Relaxed crystal structures

CuH (P63mc), relaxed in r2SCAN:
{"group": "P6_3mc", "cell": {"a": 2.83, "c": 4.539}, "sites": [["Cu", "2b", "1/3", "2/3", 0], ["H", "2b", "1/3", "2/3", 0.3802]]}

CsCuH2 (I4/mcm), relaxed in r2SCAN:
{"group": "I4/mcm", "cell": {"a": 6.512, "c": 8.117}, "sites": [["Cs", "4a", 0, 0, 0.25], ["Cu", "4d", 0, 0.5, 0], ["H", "8h", 0.166, 0.666, 0]]}

CsCuH2 (C2/c), relaxed in r2SCAN:
{"group": "C2/c", "cell": {"a": 6.472, "b": 10.919, "c": 4.687, "beta": 109.65}, "sites": [["Cs", "4e", 0, 0.3439, 0.25], ["Cu", "4e", 0, 0.9957, 0.25], ["H", "8f", 0.148, 0.0784, 0.0729]]}

CsCu2H3 (Cmcm), relaxed in r2SCAN:
{"group": "Cmcm", "cell": {"a": 8.172, "b": 10.811, "c": 4.705}, "sites": [["Cs", "4c", 0, 0.6861, 0.25], ["Cu", "8e", 0.1504, 0, 0], ["H", "4c", 0, 0.0672, 0.25], ["H", "8g", 0.2572, 0.9261, 0.25]]}

RbCu2H3 (Cmcm), relaxed in r2SCAN:
{"group": "Cmcm", "cell": {"a": 7.881, "b": 10.207, "c": 4.689}, "sites": [["Rb", "4c", 0, 0.687, 0.25], ["Cu", "8e", 0.1558, 0, 0], ["H", "4c", 0, 0.0717, 0.25], ["H", "8g", 0.2659, 0.9208, 0.25]]}

Cs2CuAgH4 (C2), relaxed in r2SCAN:
{"group": "C2", "cell": {"a": 6.613, "b": 10.931, "c": 4.994, "beta": 110.95}, "sites": [["Cs", "2a", 0, 0.344, 0], ["Cs", "2b", 0, 0.656, 0.5], ["Cu", "2a", 0, 0.9909, 0], ["Ag", "2b", 0, 0.0109, 0.5], ["H", "4c", 0.1566, 0.0789, 0.8689], ["H", "4c", 0.155, 0.9138, 0.2886]]}

CsCuH2 (Immm), relaxed in r2SCAN:
{"group": "Immm", "cell": {"a": 4.68, "b": 6.224, "c": 10.627}, "sites": [["Cs", "4i", 0, 0, 0.3224], ["Cu", "4e", 0.2496, 0, 0], ["H", "4g", 0, 0.2006, 0], ["H", "4j", 0.5, 0, 0.1171]]}

KCuH2 (C2/c), relaxed in r2SCAN:
{"group": "C2/c", "cell": {"a": 5.879, "b": 9.868, "c": 4.634, "beta": 110.02}, "sites": [["K", "4e", 0, 0.3438, 0.25], ["Cu", "4e", 0, 0.9973, 0.25], ["H", "8f", 0.165, 0.0862, 0.076]]}

KCuH2 (Fddd), relaxed in r2SCAN:
{"group": "Fddd", "origin": 1, "cell": {"a": 11.039, "b": 19.795, "c": 4.633}, "sites": [["K", "16f", 0, 0.1729, 0], ["Cu", "8a", 0, 0, 0], ["Cu", "8b", 0, 0, 0.5], ["H", "32h", 0.0826, 0.0431, 0.7531]]}

KCuH2 (I-42d), relaxed in r2SCAN:
{"group": "I-42d", "cell": {"a": 5.339, "c": 7.486}, "sites": [["K", "4b", 0, 0, 0.5], ["Cu", "4a", 0, 0, 0], ["H", "8d", 0.0592, 0.25, 0.125]]}
